Relaxed surfaces of ZnHgK2H4 (I-42m)

Miller indices refer to the conventional cell with roughly a = 6.4 Å, c = 8.5 Å. A slab's termination, or an adsorbate's site, needn't be the most stable one. Unless it was free, the lattice is the bulk crystal's, which may come from another functional.

A (101) slab (24 H, 6 Hg, 12 K and 6 Zn atoms), relaxed in r2SCAN with the first 18 atoms held:
48
Lattice="6.1843 0 0 0 10.3657 0 0 0 30.4492" pbc="T T F"
Hg 3.092 4.831 12.743
Hg 0 10.014 12.743
H 0.965 2.835 13.909
H 4.058 8.018 13.909
K 3.092 1.317 13.984
K 0 6.5 13.984
H 5.219 4.29 14.991
H 2.127 9.473 14.991
Zn 0 2.987 15.225
Zn 3.092 8.169 15.225
H 5.219 1.683 15.458
H 2.127 6.866 15.458
H 0.965 3.138 16.54
K 3.092 4.656 16.465
H 4.058 8.321 16.54
K 0 9.838 16.465
Hg 3.092 1.142 17.706
Hg 0 6.325 17.706
Hg 0.587 2.711 7.791
K 3.134 4.872 9.249
K 5.998 9.745 9.208
H 4.522 1.797 9.309
H 1.339 7.205 9.329
H 5.931 4.977 9.421
H 2.358 0.121 9.745
Zn 0.163 6.393 10.151
Zn 3.304 1.319 10.32
H 5.024 7.354 10.322
H 2.504 2.654 10.841
K 6.099 3.081 11.42
K 2.87 8.332 11.507
H 4.138 0.663 11.629
H 0.867 5.968 11.594
H 1.046 0.127 18.821
K 5.963 2.824 18.943
H 3.959 5.188 18.855
K 3.007 8.074 19.029
H 5.596 8.501 19.608
H 1.932 3.802 20.128
Zn 0.212 9.837 20.129
Zn 3.255 4.763 20.298
H 5.45 0.669 20.705
H 2.839 6.179 21.028
H 4.431 3.951 21.12
H 1.43 9.358 21.14
K 2.906 1.411 21.242
K 0.042 6.284 21.2
Hg 3.68 8.445 22.658

A (101) slab (12 H, 3 Hg, 6 K and 3 Zn atoms), relaxed in r2SCAN with the first 8 atoms held:
24
Lattice="6.0351 0 0 2.8666 5.3109 0 0 0 29.2835" pbc="T T F"
Hg 0.302 0.18 12.743
H 5.973 4.688 13.909
K 3.319 1.98 13.984
H 5.712 2.284 14.991
Zn 6.337 3.781 15.225
H 7.951 3.62 15.458
K 0.453 0.27 16.465
H 5.712 4.532 16.54
Hg 6.255 4.029 7.782
K 0.481 0.158 9.213
H 2.101 2.834 9.338
H 4.759 2.177 9.61
Zn 3.269 2.144 10.291
H 2.748 0.66 10.74
K 6.314 3.551 11.502
H 3.346 3.163 11.615
Hg 3.406 2.062 17.629
H 5.371 0.804 18.843
K 6.521 3.672 18.956
H 1.836 0.153 19.648
Zn 0.294 0.391 20.153
H 2.467 4.385 20.83
H 6.287 1.73 21.115
K 3.403 1.86 21.101

A (110) slab (24 H, 6 Hg, 12 K and 6 Zn atoms), relaxed in r2SCAN with the first 20 atoms held:
48
Lattice="8.3188 0 0 0 8.7459 0 0 0 28.6788" pbc="T T F"
K 2.08 2.186 12.153
K 6.239 2.186 12.153
K 2.08 6.559 12.153
K 6.239 6.559 12.153
H 7.412 0 12.974
H 3.253 4.373 12.974
Zn 0 0 14.339
Hg 4.159 0 14.339
H 0.907 1.365 14.339
H 5.066 3.008 14.339
Hg 0 4.373 14.339
Zn 4.159 4.373 14.339
H 5.066 5.738 14.339
H 0.907 7.38 14.339
H 7.412 0 15.705
H 3.253 4.373 15.705
K 2.08 2.186 16.526
K 6.239 2.186 16.526
K 2.08 6.559 16.526
K 6.239 6.559 16.526
H 3.339 0 8.334
H 8.247 4.373 8.483
K 1.401 2.08 8.585
K 1.401 6.665 8.585
Hg 6.4 0 8.858
Hg 4.044 4.373 9.501
Zn 3.5 0 9.973
Zn 7.825 4.373 10.069
H 6.201 4.373 10.4
H 1.897 0 10.475
H 4.165 1.375 10.55
H 4.165 7.371 10.55
H 0.11 3.003 10.756
H 0.11 5.742 10.756
H 0.11 3.003 17.923
H 0.11 5.742 17.923
H 4.165 1.375 18.128
H 4.165 7.371 18.128
H 1.897 0 18.204
H 6.201 4.373 18.279
Zn 7.825 4.373 18.61
Zn 3.5 0 18.706
Hg 4.044 4.373 19.178
Hg 6.4 0 19.82
K 1.401 2.08 20.093
K 1.401 6.665 20.093
H 8.247 4.373 20.196
H 3.339 0 20.345

A (213) slab (24 H, 6 Hg, 12 K and 6 Zn atoms), relaxed in r2SCAN with the first 22 atoms held:
48
Lattice="6.0351 0 0 -2.8666 13.4605 0 0 0 27.8546" pbc="T T F"
H -1.638 8.819 11.696
Hg -2.263 11.898 11.663
H 0.968 3.057 12.242
K 0.755 9.767 12.153
H 4.397 6.158 12.308
H 2.158 7.572 12.366
Zn 3.772 7.636 12.643
K 0.755 5.505 13.132
Hg 3.772 3.374 13.622
H 4.397 0.296 13.655
K 0.755 1.243 14.111
H 4.137 7.994 14.2
H 1.531 11.095 14.266
H -0.709 12.509 14.324
Zn 0.906 12.573 14.601
K -2.112 10.442 15.09
H 1.531 5.232 15.613
Hg 0.906 8.311 15.58
K 3.923 6.18 16.069
H 1.531 2.571 16.224
H 1.27 12.93 16.158
H -0.709 3.985 16.282
H -0.379 11.457 7.853
K 1.127 0.248 8.577
H 1.906 12.635 8.84
Zn 0.773 11.468 9.023
K -2.027 9.69 9.113
H 1.376 9.983 9.34
Hg 0.287 7.091 9.487
H 2.299 2.278 10.002
H -0.369 2.352 9.969
H 1.056 4.643 10.223
K 3.935 4.57 10.228
H -0.12 11.876 10.395
Zn 0.972 3.045 10.608
K 3.99 0.63 11.162
Zn 0.915 4.054 16.58
K 3.886 1.96 17.045
H -1.149 8.247 17.245
H -2.178 10.637 17.736
Hg -2.014 13.276 17.831
H 1.283 4.46 18.13
K 0.982 10.747 18.056
Zn -1.945 9.131 18.405
H 2.621 8.503 18.731
K 0.568 6.946 18.997
Hg 3.627 4.917 19.451
H -0.851 9.234 19.613

A (301) slab (24 H, 6 Hg, 12 K and 6 Zn atoms), relaxed in r2SCAN with the first 19 atoms held:
48
Lattice="6.1843 0 0 3.0921 12.8556 0 0 0 27.875" pbc="T T F"
H 4.058 9.233 11.782
Hg 3.092 5.843 11.937
H 4.058 2.454 12.091
H 8.311 10.993 12.218
K 6.184 7.862 12.437
Zn 3.092 9.881 12.937
K 6.184 11.899 13.437
H 2.127 8.768 13.656
H 7.15 4.452 13.783
Hg 6.184 1.062 13.938
H 4.058 10.529 14.092
H 5.219 6.212 14.219
K 3.092 3.081 14.438
Zn 6.184 5.1 14.938
K 3.092 7.118 15.438
H 5.219 3.987 15.657
H 7.15 12.526 15.784
Hg 6.184 9.137 15.938
H 7.15 5.748 16.093
Hg 6.077 2.653 7.739
H 7.577 6.52 8.011
K 2.848 4.332 8.634
H 5.11 5.699 9.083
Zn 6.453 6.651 9.182
Hg 6.989 10.682 9.196
K 3.287 8.141 9.413
H 6.014 8.206 9.48
H 4.226 2.016 9.579
K 6.167 0.142 10.537
H 1.787 2.618 10.524
H 7.278 6.192 10.57
Zn 3.18 1.806 10.85
H 2.8 0.236 11.094
K 5.986 4.06 11.432
K 3.22 11.123 16.483
H 3.021 1.958 16.806
Zn 3.384 0.397 17.101
K 6.33 2.138 17.387
H 8.311 8.942 17.368
H 5.127 12.486 17.622
H 4.581 0.211 18.235
H 3.527 6.873 18.228
K 6.246 6.877 18.43
Hg 2.544 4.42 18.657
Zn 3.035 8.389 18.672
H 4.347 9.35 18.856
K 6.629 10.668 19.191
H 8.107 8.374 19.87
